Relaxed structures from a DFT study of these cases:
- an O vacancy with added SH near the interface of amorphous SiO2 on amorphous InGaZnO4 (model 2)
- an O vacancy near the interface of amorphous SiO2 on amorphous InGaZnO4 (model 2)

They can include metastable forms and reference structures, such as a clean host or a free molecule. Learned potentials proposed many of the starting structures, and made any amorphous part.

A periodic cell (Ga20HIn20O149SSi35Zn20, charge +3), relaxed in r2SCAN:
246
Lattice="11 0 0 0 11 0 0 0 26.7144" pbc="T T T"
O 4.741 3.19 0.006
In 8.37 5.752 0.049
In 0.006 9.052 0.077
Zn 9.012 1.198 0.229
O 6.989 1.466 0.185
O 3.535 9.031 0.187
Zn 10.741 3.533 0.59
O 7.23 3.957 0.559
O 6.715 6.897 0.757
Zn 5.876 0.149 0.902
O 6.805 9.479 0.898
Ga 2.566 10.513 1.114
O 9.74 10.598 1.067
Zn 2.65 7.568 1.248
O 9.753 7.898 1.357
Zn 2.345 2.536 1.692
O 3.936 6.229 1.678
O 4.241 0.061 1.794
O 9.567 2.44 1.825
O 1.449 9.189 1.835
O 1.036 4.075 2.003
O 9.095 5.362 2.079
O 1.631 0.836 2.217
Zn 10.705 6.577 2.333
In 8.44 9.237 2.299
Zn 10.549 0.738 2.485
In 7.889 3.454 2.578
In 5.711 6.642 2.574
O 1.491 6.851 2.919
O 3.466 3.277 3.013
In 2.813 5.225 3.157
O 6.613 2.028 3.393
Ga 4.595 10.255 3.448
O 7.458 7.641 3.454
O 8.985 10.856 3.548
O 6.761 5.072 3.628
In 0.033 3.596 3.748
Ga 1.629 8.601 3.651
O 3.545 8.76 3.703
Ga 8.496 6 3.82
O 6.407 10.195 3.753
Zn 4.814 2.38 3.994
O 0.123 1.61 4.225
Zn 1.922 0.858 4.313
O 9.145 4.075 4.405
O 4.434 6.233 4.394
O 10.076 6.745 4.414
O 3.878 0.604 4.497
Ga 7.333 0.701 4.463
O 0.887 10.021 4.632
O 1.53 4.643 5.034
Zn 6.918 8.662 5.119
Zn 10.037 10.973 5.203
Ga 5.743 5.143 5.309
Ga 3.736 7.703 5.424
O 1.804 7.785 5.528
O 4.593 3.617 5.591
O 8.662 1.315 5.679
O 5.059 9.001 5.947
O 8.431 9.53 6.012
Ga 2.766 3.612 6.055
In 0.261 6.308 6.083
O 6.663 6.745 6.102
O 6.211 0.963 6.203
O 2.273 1.816 6.172
In 9.034 3.275 6.412
O 7.051 4.244 6.399
In 4.359 0.021 6.492
Ga 1.109 9.473 6.46
O 10.983 10.977 6.928
O 4 6.663 7
O 9.555 5.332 7.134
Zn 6.104 2.723 7.215
O 2.7 9.91 7.245
Zn 7.849 0.426 7.322
Ga 7.742 5.825 7.315
Ga 0.859 1.521 7.382
O 10.86 3.049 7.446
Zn 5.579 7.735 7.486
O 10.894 8.344 7.461
Ga 9.054 8.838 7.572
O 2.83 4.061 7.828
O 7.973 2.301 8.116
O 1.118 6.077 8.109
Ga 2.991 5.885 8.287
O 8.182 7.429 8.367
O 4.437 0.659 8.541
Zn 10.957 4.559 8.708
O 8.343 10.149 8.721
Zn 3.345 2.479 8.822
O 1.67 1.403 9.042
O 5.392 3.082 8.974
O 5.405 8.774 9.011
O 7.131 5.297 9.052
Ga 0.68 7.76 9.158
In 3.55 9.751 9.152
O 2.543 7.835 9.548
Ga 8.526 2.678 9.818
O 4.118 5.769 9.777
Ga 8.649 6.152 9.841
Ga 5.61 4.663 9.904
Zn 9.719 10.675 9.995
O 9.966 1.557 10.079
O 10.371 6.878 10.086
O 9.386 4.342 10.179
In 6.947 8.933 10.344
O 0.228 9.397 10.289
In 5.247 1.368 10.435
Ga 0.7 2.035 10.455
O 1.011 3.863 10.749
O 3.672 2.729 10.787
O 3.454 10.679 11.006
O 7.301 2.116 11.11
Ga 3.702 7.129 11.085
O 7.962 7.172 11.241
O 6.008 10.636 11.324
O 8.61 9.819 11.47
Ga 2.7 3.998 11.626
O 5.919 4.746 11.717
In 1.567 10.226 11.729
O 5.343 7.894 11.787
In 9.934 8.223 11.8
Zn 10.448 4.444 11.9
O 0.896 1.196 12.057
O 3.046 5.746 12.241
O 2.773 8.36 12.257
In 7.503 0.368 12.557
Zn 6.898 3.381 12.678
In 6.668 6.409 12.744
In 4.393 9.714 12.733
S 10.685 6.305 13.125
O 0.32 9.256 13.233
Zn 1.717 7.125 13.269
O 2.576 3.46 13.377
O 6.139 1.873 13.537
O 8.034 4.683 13.586
O 10.259 3.354 13.658
O 2.461 10.609 13.787
O 8.957 0.615 13.88
In 0.972 2.102 13.912
H 8.987 6.871 13.921
O 8.145 7.377 14.099
O 5.662 10.495 14.145
In 3.532 5.037 14.295
O 5.3 6.304 14.39
Si 1.163 9.938 14.468
Si 9.112 4.017 14.649
Si 5.589 0.991 14.801
O 0.182 0.115 15.053
O 2.296 6.504 15.125
Si 9.538 10.942 15.194
O 4.122 1.496 15.26
O 9.06 9.41 15.389
O 8.251 2.953 15.501
Si 8.176 8.103 15.603
O 4.06 8.307 15.642
O 1.666 2.564 15.724
Si 5.312 7.282 15.729
O 1.46 8.902 15.659
O 9.771 4.986 15.801
O 6.597 8.232 15.878
O 6.56 1.086 16.096
Si 2.565 7.808 16.082
Si 3.172 2.418 16.179
O 3.944 3.963 16.158
O 9.15 0.712 16.546
Si 7.945 1.781 16.57
O 8.824 7.192 16.721
O 5.12 6.22 16.932
Si 9.404 5.757 17.195
Si 4.682 4.751 17.448
O 3.145 1.955 17.703
O 2.547 7.594 17.657
O 5.933 3.89 17.902
O 8.284 4.96 18.024
O 7.923 2.327 18.079
O 10.603 6.099 18.218
O 0.732 0.793 18.442
Si 7.393 3.752 18.601
O 3.627 4.861 18.634
Si 1.999 1.782 18.831
Si 2.575 7.948 19.243
O 1.381 3.202 19.29
O 9.856 9.778 19.292
O 2.993 9.478 19.521
Si 10.839 0.059 19.599
Si 10.869 6.541 19.771
O 1.127 7.545 19.808
O 2.876 1.103 20.013
O 3.65 7.051 20.025
Si 3.803 5.459 20.146
O 7.354 3.774 20.203
O 9.904 1.137 20.392
O 9.681 7.42 20.46
O 0.146 5.162 20.595
Si 9.28 8.985 20.634
Si 2.543 10.628 20.579
Si 1.274 3.997 20.698
O 5.28 5.24 20.684
O 0.944 10.525 20.671
O 2.685 4.728 21.043
O 7.686 9.046 21
Si 6.474 4.442 21.388
Si 9.385 0.586 21.834
O 1.01 2.867 21.828
O 9.807 9.969 21.879
O 7.763 0.537 21.959
O 3.162 10.515 22.041
O 7.341 5.489 22.235
Si 7.219 10.011 22.248
O 5.815 3.284 22.296
O 5.626 9.89 22.35
O 10.046 1.507 22.985
Si 4.385 10.625 23.06
Si 0.467 2.258 23.206
O 9.603 4.956 23.414
O 8.859 7.388 23.401
O 4.862 1.114 23.454
Si 8.259 5.872 23.496
Si 5.275 2.649 23.649
O 7.8 9.695 23.748
O 1.39 1.212 24.067
O 3.92 3.379 24.23
O 0.471 3.469 24.275
O 0.919 6.014 24.303
Si 8.862 8.662 24.398
O 3.883 9.924 24.427
Si 10.769 4.887 24.501
O 6.435 2.847 24.786
O 3.202 7.343 24.848
O 7.52 5.629 24.894
O 10.277 9.231 24.883
Si 2.029 6.377 25.419
Si 4 8.65 25.39
O 5.581 8.307 25.471
Si 1.199 1.266 25.678
Si 3.443 3.539 25.755
O 8.179 8.135 25.816
O 2.709 4.962 25.972
O 10.214 4.92 26.056
O 10.781 1.825 26.24
O 2.369 2.358 26.308
O 1.519 10.809 26.313
Si 6.345 2.919 26.396
Si 6.746 8.235 26.549
O 1.274 7.166 26.623

A periodic cell (Ga20HIn20O149SSi35Zn20, net moment 1 μB), relaxed in r2SCAN:
246
Lattice="11 0 0 0 11 0 0 0 26.7144" pbc="T T T"
O 4.781 3.176 0.007
In 0.019 9.033 0.033
In 8.462 5.82 0.101
O 3.551 9.047 0.142
Zn 9.052 1.167 0.24
O 7.025 1.479 0.184
Zn 10.772 3.511 0.608
O 7.262 3.995 0.568
O 6.739 6.926 0.725
O 6.845 9.507 0.88
Zn 5.936 0.19 0.995
O 9.779 10.543 0.973
Ga 2.567 10.516 1.093
Zn 2.691 7.571 1.244
O 9.75 7.795 1.252
Zn 2.379 2.54 1.746
O 3.991 6.245 1.679
O 4.253 0.053 1.772
O 9.579 2.423 1.789
O 1.459 9.176 1.802
O 1.06 4.076 2.005
O 1.647 0.838 2.149
O 9.125 5.341 2.104
In 8.526 9.239 2.246
Zn 10.74 6.578 2.345
Zn 10.594 0.729 2.44
In 7.938 3.464 2.588
In 5.757 6.668 2.575
O 1.516 6.844 2.941
O 3.541 3.319 3.001
In 2.866 5.25 3.166
O 6.641 2.017 3.327
O 7.505 7.66 3.43
Ga 4.594 10.269 3.442
O 8.969 10.841 3.511
O 6.792 5.092 3.648
Ga 1.654 8.605 3.629
O 3.563 8.762 3.68
O 6.399 10.209 3.728
In 0.083 3.617 3.78
Ga 8.53 6.015 3.84
Zn 4.87 2.401 4.003
Zn 1.947 0.843 4.248
O 0.184 1.648 4.239
Ga 7.401 0.691 4.395
O 9.183 4.115 4.421
O 4.473 6.267 4.411
O 10.098 6.787 4.427
O 3.896 0.637 4.463
O 0.939 10.031 4.604
Zn 10.097 0.104 5.141
O 1.581 4.662 5.051
Zn 6.927 8.704 5.085
Ga 5.778 5.18 5.329
Ga 3.755 7.732 5.429
O 1.835 7.807 5.54
O 8.662 1.395 5.622
O 4.641 3.646 5.591
O 5.056 9.042 5.932
Ga 2.817 3.608 6.046
O 8.384 9.583 6.03
In 0.301 6.334 6.085
O 6.701 6.8 6.121
O 6.201 1.003 6.197
O 2.371 1.81 6.21
In 9.056 3.304 6.42
O 7.072 4.3 6.445
Ga 1.13 9.519 6.441
In 4.341 0.095 6.478
O 0.006 0.004 6.927
O 4.037 6.698 7.026
Zn 7.87 0.452 7.235
Zn 6.139 2.737 7.242
O 9.576 5.387 7.189
Ga 0.901 1.545 7.348
O 2.72 9.932 7.253
O 10.919 3.096 7.421
Ga 7.755 5.877 7.351
Zn 5.593 7.817 7.474
O 10.926 8.375 7.464
Ga 9.097 8.881 7.529
O 2.871 4.069 7.819
O 8.03 2.326 8.1
O 1.17 6.131 8.146
Ga 3.033 5.865 8.276
O 8.203 7.522 8.418
O 4.469 0.701 8.561
Zn 10.987 4.602 8.702
O 8.428 10.219 8.69
Zn 3.387 2.491 8.814
O 1.703 1.405 9.017
O 5.473 3.102 9.032
O 5.431 8.837 9.022
O 7.121 5.404 9.1
Ga 0.725 7.813 9.166
In 3.567 9.832 9.163
O 2.586 7.92 9.615
Ga 8.561 2.733 9.781
O 4.068 5.736 9.836
Ga 5.619 4.693 9.927
Ga 8.671 6.21 9.88
Zn 9.906 10.727 9.87
O 10.004 1.622 10.033
O 10.394 6.955 10.101
O 9.385 4.402 10.206
In 7.129 9.04 10.154
O 0.349 9.447 10.32
Ga 0.743 2.104 10.384
In 5.253 1.41 10.475
O 1.012 3.939 10.702
O 3.649 2.773 10.801
O 7.399 2.177 11.14
Ga 3.635 7.197 11.082
O 3.523 10.78 11.054
O 7.976 7.265 11.277
O 6.154 10.647 11.294
O 8.777 9.926 11.374
Ga 2.716 4.119 11.554
O 5.301 7.858 11.739
O 5.935 4.772 11.766
In 9.971 8.269 11.794
In 1.625 10.325 11.835
Zn 10.462 4.415 11.926
O 0.857 1.257 11.976
O 2.942 5.878 12.238
In 7.731 0.463 12.423
O 2.791 8.528 12.372
In 4.609 9.701 12.557
Zn 6.874 3.382 12.721
In 6.603 6.485 12.725
S 10.634 6.296 13.153
O 2.553 3.593 13.32
Zn 1.603 7.328 13.291
O 0.309 9.248 13.309
O 6.168 1.746 13.431
O 10.268 3.202 13.629
O 8.006 4.487 13.816
In 1.132 2.098 13.861
H 8.938 6.795 13.919
O 2 0.068 14
O 8.074 7.245 14.17
O 8.301 10.739 14.189
In 3.418 5.179 14.278
O 5.215 10.497 14.287
O 5.212 6.404 14.421
Si 0.886 10.082 14.604
Si 5.428 1.026 14.704
Si 9.167 3.782 14.721
O 4.026 1.785 15.044
O 2.199 6.652 15.125
O 10.72 0.003 15.242
Si 9.19 10.494 15.472
O 8.508 2.578 15.599
O 1.616 2.786 15.711
Si 8.085 7.782 15.745
O 3.99 8.421 15.722
O 1.42 9.073 15.738
Si 5.214 7.38 15.757
O 9.212 8.906 15.847
O 9.87 4.759 15.856
O 6.555 8.248 15.917
O 6.29 1.223 16.064
Si 3.132 2.581 16.111
Si 2.486 7.933 16.097
O 3.926 4.102 16.194
Si 7.753 1.573 16.629
O 8.638 0.239 16.783
O 8.369 6.625 16.8
O 4.973 6.37 16.998
Si 9.453 5.499 17.241
Si 4.782 4.833 17.425
O 3.151 1.949 17.582
O 6.22 4.176 17.622
O 2.424 7.628 17.661
O 7.648 2.131 18.139
O 10.608 6.228 18.122
O 8.737 4.501 18.274
O 0.748 0.803 18.387
Si 7.417 3.649 18.594
Si 2.034 1.789 18.735
O 3.923 4.69 18.762
O 1.426 3.209 19.217
Si 2.557 7.941 19.237
O 9.926 9.771 19.257
O 3.003 9.458 19.545
Si 10.872 0.079 19.561
Si 10.859 6.55 19.712
O 2.935 1.107 19.895
O 3.676 7.017 19.914
O 1.14 7.519 19.87
O 7.099 3.76 20.153
Si 3.844 5.451 20.2
O 9.912 1.148 20.334
O 9.672 7.425 20.408
O 0.095 5.127 20.472
Si 2.586 10.671 20.541
Si 1.251 3.992 20.628
Si 9.306 8.998 20.591
O 0.987 10.601 20.65
O 7.712 9.078 20.941
O 2.623 4.774 20.997
O 5.206 5.349 21.007
Si 6.423 4.414 21.464
Si 9.409 0.599 21.789
O 1.006 2.857 21.757
O 9.842 9.986 21.822
O 7.789 0.555 21.902
O 3.228 10.637 21.99
Si 7.252 10.028 22.211
O 5.809 3.192 22.31
O 7.423 5.353 22.272
O 5.659 9.901 22.305
O 10.072 1.522 22.932
Si 4.423 10.617 23.052
Si 0.5 2.262 23.17
O 8.809 7.392 23.331
O 9.696 4.999 23.399
Si 8.314 5.849 23.523
O 4.937 1.058 23.561
Si 5.312 2.611 23.706
O 7.862 9.726 23.69
O 1.413 1.209 24.023
O 3.95 3.346 24.24
O 0.531 3.477 24.22
O 1.004 5.998 24.29
O 3.848 9.837 24.328
Si 8.891 8.652 24.352
Si 10.839 4.891 24.506
O 6.483 2.874 24.802
O 3.289 7.286 24.848
O 10.338 9.142 24.799
O 7.627 5.62 24.936
Si 2.095 6.355 25.428
O 5.622 8.361 25.436
Si 4.029 8.635 25.376
Si 1.227 1.257 25.651
Si 3.475 3.508 25.773
O 8.191 8.183 25.767
O 2.753 4.934 25.981
O 10.285 4.908 26.05
O 10.808 1.831 26.182
O 2.402 2.333 26.279
O 1.549 10.793 26.251
Si 6.397 2.94 26.423
Si 6.775 8.271 26.533
O 1.329 7.156 26.603

A periodic cell (Ga20HIn20O149SSi35Zn20, net moment 1 μB), relaxed in r2SCAN:
246
Lattice="11 0 0 0 11 0 0 0 26.7144" pbc="T T T"
In 0 9.032 0.04
In 8.437 5.807 0.103
O 3.529 9.042 0.141
Zn 9.033 1.164 0.234
O 7.002 1.47 0.174
Zn 10.752 3.508 0.613
O 7.245 3.983 0.561
O 6.726 6.92 0.735
O 6.823 9.499 0.884
Zn 5.916 0.183 0.99
O 9.759 10.543 0.974
Ga 2.551 10.516 1.09
Zn 2.671 7.564 1.242
O 9.733 7.798 1.263
O 3.978 6.247 1.691
O 4.237 0.046 1.772
O 9.553 2.415 1.778
Zn 2.365 2.549 1.75
O 1.442 9.177 1.8
O 1.041 4.077 2.009
O 1.636 0.842 2.144
O 9.103 5.339 2.105
In 8.506 9.239 2.252
Zn 10.581 0.736 2.433
Zn 10.721 6.577 2.354
In 7.924 3.46 2.591
In 5.745 6.667 2.588
O 1.502 6.846 2.937
O 3.526 3.325 3.011
In 2.857 5.259 3.186
O 6.624 2.021 3.339
O 7.491 7.657 3.448
Ga 4.582 10.266 3.443
O 8.958 10.837 3.516
Ga 1.635 8.606 3.628
O 6.78 5.091 3.663
O 3.544 8.763 3.689
O 6.388 10.206 3.727
In 0.087 3.632 3.802
Ga 8.519 6.008 3.847
Zn 4.853 2.409 4.022
Zn 1.944 0.848 4.245
O 0.181 1.655 4.232
Ga 7.388 0.689 4.399
O 9.172 4.106 4.414
O 4.467 6.272 4.426
O 10.086 6.776 4.438
O 3.89 0.636 4.466
O 0.931 10.033 4.607
Zn 10.104 0.114 5.128
O 1.568 4.681 5.071
Zn 6.907 8.698 5.098
Ga 5.772 5.184 5.351
Ga 3.732 7.736 5.435
O 1.809 7.801 5.54
O 8.659 1.388 5.618
O 4.626 3.658 5.615
O 5.049 9.034 5.933
Ga 2.803 3.64 6.081
In 0.27 6.356 6.133
O 8.35 9.584 6.056
O 6.202 0.996 6.194
O 2.373 1.832 6.201
O 6.682 6.791 6.173
In 9.05 3.296 6.412
Ga 1.115 9.502 6.449
In 4.342 0.087 6.479
O 7.071 4.291 6.452
O 10.997 10.991 6.919
O 3.985 6.709 7.033
Zn 7.878 0.434 7.232
Zn 6.141 2.725 7.238
O 9.579 5.36 7.185
O 2.718 9.921 7.232
Ga 0.912 1.522 7.331
O 10.908 3.056 7.415
Ga 7.764 5.859 7.378
Zn 5.549 7.808 7.489
O 10.918 8.346 7.471
Ga 9.11 8.88 7.53
O 2.817 4.12 7.852
O 8.034 2.306 8.096
O 1.103 6.144 8.247
Ga 2.993 5.935 8.335
O 8.281 7.492 8.434
O 4.461 0.684 8.55
Zn 0.055 4.523 8.695
O 8.443 10.207 8.71
Zn 3.404 2.534 8.811
O 1.743 1.417 8.982
O 5.471 3.097 9.026
O 5.411 8.829 9.038
O 7.206 5.363 9.13
In 3.509 9.819 9.158
Ga 0.699 7.857 9.275
O 2.622 7.83 9.599
Ga 8.583 2.727 9.763
O 4.14 5.728 9.819
Ga 5.679 4.684 9.93
Ga 8.774 6.243 9.893
Zn 9.964 10.665 9.873
O 0.607 9.644 10.031
O 10.004 1.594 10.071
In 7.146 9.039 10.123
O 9.448 4.399 10.194
In 5.253 1.373 10.444
Ga 0.771 2.023 10.37
O 10.402 7.135 10.392
O 1.028 3.86 10.713
O 3.667 2.737 10.813
O 7.415 2.198 11.135
Ga 3.709 7.158 11.063
O 3.546 10.76 11.051
O 7.91 7.248 11.215
O 6.197 10.644 11.286
O 8.84 9.911 11.398
Ga 2.721 4.067 11.566
O 5.953 4.771 11.782
O 5.32 7.842 11.777
In 1.62 10.241 11.784
Zn 10.42 4.128 11.914
O 0.872 1.184 11.971
O 2.996 5.832 12.224
In 9.579 8.186 12.277
O 2.812 8.499 12.324
In 7.774 0.485 12.392
In 4.633 9.691 12.541
Zn 6.869 3.377 12.725
In 6.654 6.475 12.752
S 10.805 6.084 13.047
Zn 1.699 7.284 13.248
O 2.534 3.555 13.335
O 0.301 9.097 13.324
O 6.218 1.737 13.472
O 10.254 3.059 13.624
O 8.07 4.47 13.795
In 1.178 1.983 13.853
O 8.147 7.524 13.87
O 2.04 10.929 13.934
O 8.375 10.787 14.165
In 3.476 5.126 14.253
O 5.246 10.47 14.277
H 10.588 5.824 14.358
O 5.263 6.314 14.429
Si 0.919 9.983 14.585
Si 5.466 0.987 14.72
Si 9.172 3.695 14.707
O 4.058 1.743 15.063
O 2.212 6.6 15.093
O 10.795 10.973 15.199
Si 9.249 10.503 15.45
Si 8.144 7.797 15.473
O 8.459 2.565 15.613
O 1.616 2.662 15.708
Si 5.284 7.317 15.747
O 4.037 8.338 15.694
O 1.46 9.01 15.746
O 9.978 4.645 15.813
O 6.615 8.194 15.847
O 9.261 8.912 15.779
O 6.312 1.134 16.1
Si 3.138 2.531 16.117
Si 2.534 7.866 16.082
O 3.894 4.074 16.184
O 8.453 6.556 16.442
Si 7.768 1.529 16.654
O 8.72 0.239 16.775
O 5.059 6.312 16.997
Si 9.438 5.481 17.121
Si 4.727 4.802 17.435
O 3.164 1.938 17.604
O 2.496 7.55 17.645
O 6.085 4.029 17.727
O 8.614 4.551 18.131
O 10.539 6.219 18.061
O 7.689 2.104 18.157
O 0.747 0.779 18.381
Si 7.394 3.618 18.596
Si 2.028 1.766 18.74
O 3.776 4.76 18.713
O 1.412 3.183 19.213
Si 2.546 7.92 19.218
O 9.903 9.758 19.243
O 2.976 9.447 19.497
Si 10.86 0.056 19.551
Si 10.82 6.538 19.65
O 1.095 7.517 19.78
O 2.918 1.085 19.91
O 3.628 7.026 19.991
O 7.204 3.751 20.176
Si 3.8 5.444 20.189
O 9.909 1.131 20.326
O 0.081 5.119 20.411
O 9.644 7.406 20.372
Si 2.568 10.637 20.529
Si 1.228 3.981 20.615
Si 9.284 8.98 20.575
O 0.97 10.564 20.639
O 5.215 5.284 20.885
O 7.692 9.058 20.936
O 2.603 4.75 21.01
Si 6.434 4.405 21.44
O 0.961 2.857 21.748
Si 9.396 0.581 21.776
O 9.823 9.966 21.807
O 7.774 0.539 21.88
O 3.211 10.569 21.976
Si 7.24 10.014 22.204
O 5.803 3.198 22.294
O 7.37 5.387 22.274
O 5.647 9.886 22.303
O 10.05 1.501 22.926
Si 4.406 10.604 23.04
Si 0.471 2.256 23.165
O 8.792 7.393 23.334
O 9.656 4.994 23.395
O 4.902 1.063 23.508
Si 8.28 5.856 23.524
Si 5.293 2.61 23.685
O 7.851 9.727 23.686
O 1.395 1.212 24.016
O 3.934 3.348 24.226
O 0.495 3.474 24.209
O 0.97 5.996 24.286
O 3.85 9.849 24.338
Si 8.875 8.653 24.356
Si 10.804 4.888 24.5
O 6.461 2.857 24.789
O 3.254 7.298 24.832
O 10.321 9.142 24.804
O 7.595 5.624 24.937
Si 2.067 6.357 25.418
O 5.599 8.339 25.442
Si 4.009 8.633 25.375
Si 1.211 1.259 25.647
Si 3.458 3.511 25.759
O 8.171 8.184 25.769
O 2.739 4.94 25.963
O 10.257 4.901 26.046
O 10.792 1.83 26.178
O 1.536 10.795 26.247
O 2.384 2.339 26.269
Si 6.378 2.932 26.412
Si 6.755 8.262 26.538
O 1.308 7.152 26.6
O 4.763 3.178 26.709

A periodic cell (Ga20HIn20O149SSi35Zn20, charge +1), relaxed in r2SCAN:
246
Lattice="11 0 0 0 11 0 0 0 26.7144" pbc="T T T"
O 4.782 3.182 0.022
In 0.022 9.042 0.035
In 8.453 5.807 0.083
Zn 9.057 1.179 0.244
O 7.03 1.482 0.208
O 3.56 9.054 0.152
Zn 10.784 3.52 0.599
O 7.267 3.992 0.576
O 6.744 6.916 0.731
O 6.845 9.495 0.886
Zn 5.925 0.169 0.956
O 9.781 10.557 0.981
Ga 2.573 10.52 1.094
Zn 2.699 7.578 1.241
O 9.763 7.818 1.273
Zn 2.393 2.546 1.731
O 3.992 6.248 1.69
O 4.258 0.063 1.776
O 9.604 2.442 1.816
O 1.469 9.181 1.811
O 1.072 4.093 2.003
O 9.13 5.353 2.104
O 1.654 0.846 2.159
In 8.53 9.248 2.244
Zn 10.754 6.577 2.323
Zn 10.607 0.728 2.437
In 7.943 3.474 2.589
In 5.763 6.668 2.575
O 3.511 3.31 3.043
O 1.515 6.847 2.957
In 2.861 5.253 3.165
O 6.65 2.04 3.355
O 7.505 7.667 3.436
Ga 4.599 10.277 3.441
O 8.974 10.845 3.519
Ga 1.657 8.61 3.629
O 6.802 5.099 3.654
O 3.567 8.77 3.696
O 6.4 10.217 3.742
In 0.075 3.604 3.751
Ga 8.54 6.029 3.833
Zn 4.874 2.406 4.011
Zn 1.957 0.85 4.24
O 0.194 1.651 4.26
Ga 7.412 0.696 4.389
O 9.197 4.123 4.427
O 4.476 6.269 4.416
O 10.097 6.797 4.445
O 3.901 0.64 4.471
O 0.946 10.033 4.612
Zn 10.105 0.11 5.141
O 1.565 4.659 5.061
Zn 6.926 8.71 5.085
Ga 5.784 5.183 5.328
Ga 3.757 7.735 5.429
O 8.661 1.393 5.628
O 4.644 3.654 5.605
O 1.835 7.806 5.553
O 5.058 9.044 5.945
Ga 2.815 3.611 6.044
O 8.38 9.585 6.04
In 0.307 6.329 6.081
O 6.702 6.801 6.128
O 6.195 1.007 6.218
O 2.384 1.811 6.228
In 9.061 3.303 6.415
O 7.08 4.301 6.443
Ga 1.131 9.518 6.443
In 4.339 0.097 6.482
O 0.007 0.002 6.932
O 4.034 6.702 7.028
Zn 7.868 0.448 7.234
Zn 6.143 2.743 7.238
O 9.584 5.387 7.194
Ga 0.902 1.544 7.348
Ga 7.762 5.875 7.348
O 2.719 9.936 7.262
O 10.914 3.09 7.433
Zn 5.595 7.814 7.474
O 10.924 8.378 7.471
Ga 9.095 8.879 7.533
O 2.866 4.071 7.821
O 8.033 2.326 8.099
O 1.169 6.132 8.145
Ga 3.033 5.865 8.272
O 8.201 7.519 8.421
O 4.465 0.695 8.572
Zn 10.989 4.601 8.702
O 8.419 10.213 8.695
Zn 3.378 2.49 8.81
O 1.697 1.403 9.021
O 5.471 3.1 9.029
O 5.426 8.825 9.027
O 7.127 5.395 9.094
Ga 0.72 7.812 9.166
In 3.567 9.825 9.164
O 2.58 7.921 9.618
Ga 8.559 2.732 9.779
O 4.074 5.743 9.828
Ga 5.62 4.693 9.919
Ga 8.671 6.204 9.879
Zn 9.892 10.725 9.873
O 9.993 1.616 10.052
O 10.389 6.955 10.101
O 9.387 4.397 10.206
In 7.12 9.03 10.156
O 0.337 9.448 10.316
Ga 0.735 2.099 10.387
In 5.252 1.413 10.469
O 1.014 3.933 10.699
O 3.656 2.768 10.797
O 7.384 2.168 11.126
Ga 3.633 7.187 11.085
O 3.509 10.762 11.051
O 7.966 7.259 11.269
O 6.133 10.648 11.279
O 8.753 9.914 11.37
Ga 2.713 4.102 11.562
O 5.3 7.859 11.74
O 5.945 4.77 11.752
In 9.96 8.266 11.798
In 1.613 10.317 11.833
Zn 10.465 4.408 11.931
O 0.862 1.254 11.977
O 2.951 5.86 12.236
In 7.701 0.457 12.416
O 2.783 8.511 12.365
In 4.588 9.693 12.563
Zn 6.874 3.381 12.721
In 6.602 6.476 12.727
S 10.634 6.297 13.143
O 2.554 3.574 13.321
Zn 1.608 7.306 13.296
O 0.291 9.255 13.286
O 6.138 1.751 13.405
O 10.274 3.205 13.619
O 8.016 4.495 13.786
In 1.128 2.079 13.87
H 8.931 6.792 13.911
O 2.01 0.041 13.982
O 8.07 7.252 14.15
O 8.326 10.778 14.167
In 3.412 5.154 14.293
O 5.245 10.494 14.265
O 5.209 6.382 14.403
Si 0.884 10.068 14.59
Si 5.423 1.026 14.694
Si 9.171 3.792 14.71
O 4.013 1.759 15.044
O 2.195 6.627 15.122
O 10.734 0.007 15.231
Si 9.197 10.511 15.458
O 8.501 2.591 15.578
O 1.615 2.777 15.708
Si 5.205 7.368 15.737
Si 8.078 7.791 15.731
O 3.979 8.408 15.676
O 1.403 9.039 15.709
O 9.868 4.773 15.84
O 9.201 8.921 15.816
O 6.543 8.242 15.89
O 6.296 1.232 16.041
Si 3.128 2.563 16.119
Si 2.482 7.917 16.087
O 3.929 4.084 16.188
Si 7.755 1.587 16.617
O 8.643 0.254 16.765
O 8.371 6.636 16.782
O 4.954 6.363 16.975
Si 9.453 5.509 17.233
Si 4.778 4.829 17.423
O 3.146 1.937 17.588
O 6.221 4.185 17.613
O 2.436 7.637 17.651
O 7.647 2.14 18.124
O 10.606 6.237 18.113
O 8.735 4.509 18.259
O 0.744 0.801 18.393
Si 7.417 3.656 18.588
Si 2.029 1.784 18.747
O 3.918 4.688 18.756
O 1.425 3.207 19.22
Si 2.561 7.944 19.233
O 9.917 9.774 19.263
O 3.005 9.46 19.542
Si 10.868 0.077 19.57
Si 10.858 6.554 19.707
O 2.931 1.105 19.907
O 3.68 7.016 19.902
O 1.142 7.52 19.857
O 7.1 3.763 20.145
Si 3.842 5.45 20.197
O 9.913 1.148 20.346
O 9.674 7.426 20.408
O 0.092 5.129 20.464
Si 2.583 10.665 20.547
Si 1.248 3.996 20.628
Si 9.303 8.997 20.598
O 0.984 10.592 20.654
O 2.62 4.779 20.995
O 5.204 5.345 21.002
O 7.71 9.075 20.953
Si 6.428 4.42 21.458
Si 9.411 0.597 21.8
O 1.003 2.867 21.764
O 9.841 9.983 21.832
O 7.79 0.553 21.919
O 3.222 10.621 21.998
Si 7.252 10.025 22.221
O 5.828 3.203 22.321
O 7.431 5.368 22.254
O 5.658 9.902 22.316
O 10.076 1.519 22.944
Si 4.42 10.62 23.054
Si 0.501 2.266 23.174
O 8.825 7.388 23.34
O 9.694 4.991 23.401
Si 8.315 5.848 23.514
O 4.926 1.068 23.553
Si 5.317 2.615 23.706
O 7.856 9.716 23.704
O 1.418 1.216 24.031
O 3.959 3.357 24.248
O 0.533 3.477 24.233
O 1 6.004 24.298
O 3.857 9.851 24.345
Si 8.895 8.65 24.357
Si 10.838 4.893 24.505
O 6.483 2.859 24.815
O 10.336 9.153 24.811
O 7.616 5.612 24.923
O 3.282 7.296 24.859
Si 2.091 6.359 25.435
O 5.624 8.353 25.444
Si 4.032 8.64 25.381
Si 1.23 1.263 25.655
Si 3.481 3.517 25.777
O 8.2 8.166 25.777
O 2.753 4.941 25.992
O 10.283 4.915 26.053
O 10.814 1.837 26.199
O 2.407 2.34 26.291
O 1.549 10.8 26.262
Si 6.396 2.937 26.431
Si 6.78 8.26 26.534
O 1.326 7.156 26.618
